Relaxed structures: Ta(110) on TaN-ended Ta2N(11−21) (ε-Fe2N structure)

The metal film is strained to fit the substrate, and the learned potential PET-MAD placed it. DFT then relaxed the substrate's upper half and the film's two nearest planes, with the rest of the film rigid.

The substrate's slab alone (24 N and 48 Ta atoms), relaxed in r2SCAN+rVV10:
72
Lattice="7.2167 0 0 -2.8489 14.1494 0 0 0 28.3967" pbc="T T F"
N 6.233 2.823 5.509
N 2.696 5.732 5.5
N 4.808 9.898 5.509
N 1.272 12.807 5.5
N 2.428 1.993 6.25
N -0.888 6.657 6.272
Ta 1.23 6.898 6.319
N 1.003 9.068 6.25
N -2.313 13.731 6.272
Ta -0.195 13.973 6.319
Ta 4.594 2.221 6.433
Ta -0.627 4.531 6.443
Ta 3.169 9.295 6.433
Ta -2.051 11.605 6.443
Ta 0.334 1.699 6.528
Ta -1.09 8.774 6.528
Ta 2.252 4.109 6.603
Ta 4.216 6.408 6.634
Ta 0.828 11.184 6.603
Ta 2.791 13.482 6.634
N 4.171 0.513 7.636
N 2.747 7.588 7.636
Ta 4.566 4.19 8.512
Ta 3.141 11.264 8.512
Ta 2.63 1.798 8.577
Ta -0.744 6.535 8.568
Ta 1.205 8.873 8.577
Ta -2.169 13.609 8.568
N 2.437 3.913 8.749
N 1.012 10.988 8.749
Ta 5.608 1.317 8.951
Ta 0.323 3.675 8.95
Ta 2.253 6.033 8.95
Ta 4.183 8.392 8.951
Ta -1.102 10.75 8.95
Ta 0.828 13.107 8.95
N 2.186 0.202 9.929
N 6.064 4.921 9.909
N 0.762 7.277 9.929
N 4.639 11.996 9.909
Ta 0.672 1.397 10.906
Ta 2.636 3.751 10.883
Ta 4.545 6.093 10.89
Ta -0.752 8.472 10.906
Ta 1.211 10.826 10.883
Ta 3.121 13.168 10.89
N 5.786 1.165 11.14
N 4.362 8.239 11.14
Ta 5.628 3.311 11.245
Ta 4.204 10.386 11.245
Ta 3.678 0.937 11.301
Ta 0.317 5.658 11.281
Ta 2.253 8.011 11.301
Ta -1.107 12.733 11.281
N 2.136 2.181 12.268
N 0.711 9.256 12.268
Ta 6.002 1.037 13.228
Ta 0.628 3.438 13.153
Ta 2.575 5.771 13.171
Ta 4.577 8.111 13.228
Ta -0.796 10.513 13.153
Ta 1.151 12.846 13.171
Ta 1.605 0.533 13.449
Ta 3.693 3.016 13.411
Ta 5.526 5.312 13.439
Ta 0.181 7.608 13.449
Ta 2.268 10.091 13.411
Ta 4.101 12.387 13.439
N 5.766 3.152 13.602
N 0.449 5.518 13.586
N 4.342 10.226 13.602
N -0.975 12.593 13.586

The strained film alone (52 Ta atoms), relaxed in r2SCAN+rVV10:
52
Lattice="7.2167 0 0 -2.8489 14.1494 0 0 0 28.3967" pbc="T T F"
Ta 6.84 0.128 15.966
Ta 2.18 1.217 15.966
Ta 4.736 2.305 15.966
Ta 0.076 3.394 15.966
Ta 2.633 4.482 15.966
Ta 5.189 5.571 15.966
Ta 0.529 6.659 15.966
Ta 3.085 7.747 15.966
Ta -1.575 8.836 15.966
Ta 0.982 9.924 15.966
Ta 3.538 11.012 15.966
Ta -1.122 12.101 15.966
Ta 1.434 13.189 15.966
Ta 4.51 0.671 18.179
Ta -0.15 1.76 18.179
Ta 2.407 2.848 18.179
Ta 4.963 3.937 18.179
Ta 0.303 5.025 18.179
Ta 2.86 6.113 18.179
Ta 5.416 7.202 18.179
Ta 0.756 8.29 18.179
Ta 3.312 9.379 18.179
Ta -1.348 10.467 18.179
Ta 1.209 11.556 18.179
Ta 3.765 12.644 18.179
Ta -0.895 13.732 18.179
Ta 6.841 0.126 20.486
Ta 2.18 1.214 20.486
Ta 4.737 2.303 20.486
Ta 0.077 3.391 20.486
Ta 2.633 4.479 20.486
Ta 5.19 5.568 20.486
Ta 0.53 6.656 20.486
Ta 3.086 7.745 20.486
Ta -1.574 8.833 20.486
Ta 0.982 9.922 20.486
Ta 3.539 11.01 20.486
Ta -1.121 12.098 20.486
Ta 1.435 13.187 20.486
Ta 4.51 0.67 22.816
Ta -0.15 1.759 22.816
Ta 2.407 2.847 22.816
Ta 4.963 3.935 22.816
Ta 0.303 5.024 22.816
Ta 2.86 6.112 22.816
Ta 5.416 7.201 22.816
Ta 0.756 8.289 22.816
Ta 3.312 9.377 22.816
Ta -1.348 10.466 22.816
Ta 1.209 11.554 22.816
Ta 3.765 12.643 22.816
Ta -0.895 13.731 22.816
